Relaxed structures: I4/mcm Mo2B(101) on Fm-3m TaN(100)

4 cells of Mo2B(101) on 8 of TaN(100), with [1-1-1] along [001]; the film is strained by −0.2% and −4.4% in the plane and +1.7% along its normal. The learned potential PET-MAD placed the film on the substrate, for up to three pairs of terminations. DFT then relaxed up to 6 Å on each side of the interface, with the rest of the substrate held and the rest of the film rigid, and the same atoms of each slab alone.

The interface (28 B, 56 Mo, 48 N and 48 Ta atoms), relaxed in r2SCAN+rVV10:
180
Lattice="3.1032 3.1032 0 -12.4126 12.4126 0 0 0 38.4" pbc="T T F"
N -0.277 3.003 6.881
N 2.826 3.003 6.881
N -3.381 6.106 6.881
N -0.277 6.106 6.881
N -6.484 9.209 6.881
N -3.381 9.209 6.881
N -9.587 12.312 6.881
N -6.484 12.312 6.881
Ta 1.272 1.448 7.242
Ta -1.831 4.551 7.242
Ta 1.272 4.551 7.242
Ta -4.934 7.654 7.242
Ta -1.831 7.654 7.242
Ta -8.037 10.757 7.242
Ta -4.934 10.757 7.242
Ta -8.037 13.86 7.242
Ta -0.238 3.025 9.167
Ta 2.865 3.025 9.167
Ta -3.341 6.128 9.167
Ta -0.238 6.128 9.167
Ta -6.444 9.231 9.167
Ta -3.341 9.231 9.167
Ta -9.547 12.334 9.167
Ta -6.444 12.334 9.167
N 1.314 1.476 9.419
N -1.789 4.58 9.419
N 1.314 4.579 9.419
N -4.892 7.683 9.419
N -1.789 7.683 9.419
N -7.995 10.786 9.419
N -4.892 10.786 9.419
N -7.995 13.889 9.419
N -0.301 3.011 11.422
N 2.802 3.011 11.422
N -3.404 6.114 11.422
N -0.301 6.114 11.422
N -6.507 9.217 11.422
N -3.404 9.217 11.422
N -9.61 12.32 11.422
N -6.507 12.32 11.422
Ta 1.259 1.462 11.633
Ta -1.844 4.565 11.633
Ta 1.259 4.565 11.633
Ta -4.947 7.668 11.633
Ta -1.844 7.668 11.633
Ta -8.05 10.771 11.633
Ta -4.947 10.771 11.633
Ta -8.05 13.874 11.633
Ta -3.543 9.356 13.603
Ta -9.453 12.259 13.644
Ta -0.334 2.766 13.704
Ta 2.8 3.195 13.75
N -1.855 4.293 13.736
N 0.978 4.527 13.736
Ta -3.232 6.059 13.676
Ta -0.52 6.086 13.676
N -4.825 7.532 13.66
N -1.924 7.876 13.677
Ta -6.298 9.288 13.729
Ta -6.485 12.535 13.664
N -10.928 13.851 13.746
N -7.829 10.789 13.846
N -4.95 11.061 13.812
N -8.14 14.041 13.79
Ta -5.013 7.802 15.732
N -3.295 9.157 15.72
Ta 1.183 4.338 15.834
Ta -2.037 4.548 15.82
Ta -1.808 7.576 15.775
Ta 1.225 1.58 15.859
N -0.361 5.921 15.939
N -3.474 6.17 15.871
N -9.651 12.423 15.93
Ta -7.946 13.795 15.914
N -0.542 2.928 15.98
N 2.923 2.989 15.977
Ta -7.755 7.838 15.952
N -9.284 9.388 15.952
N -6.303 9.524 16.004
Ta -7.872 11.058 16.027
N -4.791 7.769 17.79
N -1.904 7.593 17.864
Ta -3.256 9.433 17.873
N 1.316 1.476 17.967
N -2.123 4.421 17.985
N 0.94 4.377 18.082
N -7.475 10.961 18.077
N -8.077 14.017 18.089
Ta -0.572 2.795 18.224
Ta 2.746 3.143 18.246
Ta -0.578 5.956 18.24
N -7.702 8.067 18.201
Ta -9.252 9.612 18.191
Ta -9.487 12.33 18.18
Ta -3.544 6.126 18.343
Ta -5.914 9.371 18.623
Mo 1.351 1.404 20.058
Mo -2.361 3.993 20.123
Mo -7.438 11.3 20.112
Mo -8.216 14 20.316
Mo 0.561 4.156 20.355
Mo -7.639 8.41 20.436
Mo -3.358 8.862 20.394
B -5.415 7.878 20.476
B 2.663 3.288 20.64
B -1.075 5.817 20.639
B -9.207 10.084 20.614
Mo -3.61 6.385 20.928
Mo -0.713 2.133 21.936
Mo -5.595 9.696 21.928
Mo -9.405 12.082 21.915
B 0.147 5.834 22.043
B -11.608 12.725 22.014
Mo -1.504 7.477 22.082
B -7.855 10.263 22.062
Mo 2.025 2.293 22.533
B -3.709 8.151 22.526
Mo -1.748 4.671 22.593
Mo -5.765 7.035 22.597
Mo -6.649 12.293 22.553
Mo 0.483 4.064 23.747
Mo -8.134 14.109 23.731
Mo -7.418 8.694 23.756
Mo -3.458 6.319 23.857
B -2.374 8.312 24.07
B -6.202 10.613 24.12
B -10.04 12.949 24.118
B -1.433 2.887 24.158
Mo 0.157 1.212 24.316
Mo -8.435 11.286 24.345
Mo -0.589 6.642 24.374
Mo -4.567 9.007 24.409
Mo 2.148 2.334 25.626
Mo -1.731 4.661 25.626
Mo -5.61 6.989 25.626
Mo -6.386 12.419 25.626
B -0.054 3.021 25.92
B -3.933 5.348 25.92
B -4.709 10.779 25.92
B -8.588 13.106 25.92
Mo 1.1 4.982 26.216
Mo -2.779 7.31 26.216
Mo -6.658 9.637 26.216
Mo -10.536 11.964 26.216
Mo 0.249 1.204 27.463
Mo -0.527 6.635 27.463
Mo -4.406 8.962 27.463
Mo -8.285 11.29 27.463
B 1.346 3.176 27.661
B -2.533 5.504 27.661
B -6.412 7.831 27.661
B -7.188 13.262 27.661
Mo -0.814 3.891 28.047
Mo -4.693 6.218 28.047
Mo -5.469 11.649 28.047
Mo -9.348 13.976 28.047
Mo -1.82 1.835 29.248
Mo -2.595 7.266 29.248
Mo -6.474 9.593 29.248
Mo -10.353 11.921 29.248
B -0.067 0.217 29.689
B -0.843 5.648 29.689
B -4.722 7.975 29.689
B -8.601 10.302 29.689
Mo 0.96 2.263 29.873
Mo -2.919 4.59 29.873
Mo -6.798 6.917 29.873
Mo -7.574 12.348 29.873
Mo -0.695 3.847 31.108
Mo -4.574 6.174 31.108
Mo -8.453 8.502 31.108
Mo -9.229 13.932 31.108
B 0.357 5.815 31.215
B -3.521 8.142 31.215
B -7.4 10.469 31.215
B -11.279 12.797 31.215
Mo -1.022 1.183 31.545
Mo -1.797 6.613 31.545
Mo -5.676 8.94 31.545
Mo -9.555 11.268 31.545

The strained slab of I4/mcm Mo2B(101) alone (28 B and 56 Mo atoms), relaxed in r2SCAN+rVV10:
84
Lattice="3.1032 3.1032 0 -12.4126 12.4126 0 0 0 25.6" pbc="T T F"
Mo -2.457 3.727 7.132
Mo -3.233 9.158 7.132
Mo -7.111 11.485 7.132
Mo -10.991 13.813 7.132
B 2.631 3.31 7.504
B -1.248 5.638 7.504
B -5.127 7.965 7.504
B -9.006 10.292 7.504
Mo 0.348 3.999 7.608
Mo -3.531 6.326 7.608
Mo -7.41 8.654 7.608
Mo -8.185 14.084 7.608
Mo -0.8 2.047 8.823
Mo -1.576 7.477 8.823
Mo -5.455 9.804 8.824
Mo -9.334 12.132 8.823
B 0.007 5.767 9.047
B -3.872 8.094 9.046
B -7.751 10.422 9.047
B -11.63 12.749 9.047
Mo 2.012 2.268 9.467
Mo -1.867 4.595 9.467
Mo -5.746 6.922 9.467
Mo -6.522 12.353 9.467
Mo 0.427 4.027 10.654
Mo -3.452 6.354 10.654
Mo -7.331 8.681 10.654
Mo -8.107 14.112 10.654
B -1.476 2.854 11.041
B -2.252 8.285 11.041
B -6.131 10.612 11.041
B -10.01 12.939 11.041
Mo 0.15 1.205 11.238
Mo -0.626 6.636 11.238
Mo -4.505 8.963 11.238
Mo -8.384 11.29 11.238
Mo 2.153 2.324 12.513
Mo -1.726 4.652 12.513
Mo -5.605 6.979 12.513
Mo -6.381 12.409 12.513
B -0.049 3.011 12.806
B -3.928 5.339 12.806
B -4.704 10.769 12.806
B -8.583 13.097 12.806
Mo 1.105 4.973 13.102
Mo -2.774 7.3 13.102
Mo -6.653 9.627 13.102
Mo -10.532 11.955 13.102
Mo 0.254 1.195 14.35
Mo -0.522 6.625 14.35
Mo -4.401 8.952 14.35
Mo -8.28 11.28 14.35
B 1.351 3.167 14.548
B -2.528 5.494 14.548
B -6.407 7.821 14.548
B -7.183 13.252 14.548
Mo -0.809 3.881 14.933
Mo -4.688 6.208 14.933
Mo -5.464 11.639 14.933
Mo -9.343 13.966 14.933
Mo -1.815 1.826 16.134
Mo -2.591 7.256 16.134
Mo -6.47 9.584 16.134
Mo -10.349 11.911 16.134
B -0.063 0.207 16.576
B -0.839 5.638 16.576
B -4.718 7.965 16.576
B -8.596 10.293 16.576
Mo 0.964 2.253 16.759
Mo -2.915 4.58 16.759
Mo -6.794 6.908 16.759
Mo -7.569 12.338 16.759
Mo -0.691 3.837 17.994
Mo -4.57 6.165 17.994
Mo -8.449 8.492 17.994
Mo -9.224 13.922 17.994
B 0.362 5.805 18.102
B -3.517 8.132 18.102
B -7.396 10.46 18.102
B -11.275 12.787 18.102
Mo -1.017 1.173 18.432
Mo -1.793 6.603 18.432
Mo -5.672 8.931 18.432
Mo -9.551 11.258 18.432
